Relaxed surfaces of TeSe2 (P-3m1)

Miller indices refer to the conventional cell with roughly a = 4.0 Å, c = 5.5 Å. A slab's termination, or an adsorbate's site, needn't be the most stable one. Unless it was free, the lattice is the bulk crystal's, which may come from another functional.

A (01-13) slab (18 Se and 9 Te atoms), relaxed in r2SCAN+rVV10:
27
Lattice="3.9443 0 0 -1.9721 11.9292 0 0 0 29.945" pbc="T T F"
Se 1.972 1.806 7.218
Te 1.972 11.745 8.217
Se 0 4.773 8.828
Se 0 10.04 8.894
Te 1.972 2.972 9.531
Se 0 1.047 10.497
Se 1.972 7.685 10.669
Te 0 5.827 11.574
Se 1.972 4.026 12.361
Se 0 10.624 12.388
Te 1.972 8.804 13.204
Se 0 1.631 14.098
Se 0 6.949 14.069
Te 0 11.737 14.972
Se 1.972 9.914 15.847
Se 1.972 4.597 15.876
Te 0 2.741 16.741
Se 1.972 0.921 17.557
Se 0 7.519 17.584
Te 1.972 5.719 18.371
Se 0 3.86 19.276
Se 1.972 10.498 19.448
Te 0 8.573 20.414
Se 1.972 1.505 21.051
Se 1.972 6.772 21.117
Te 1.972 11.729 21.728
Se 0 9.74 22.727
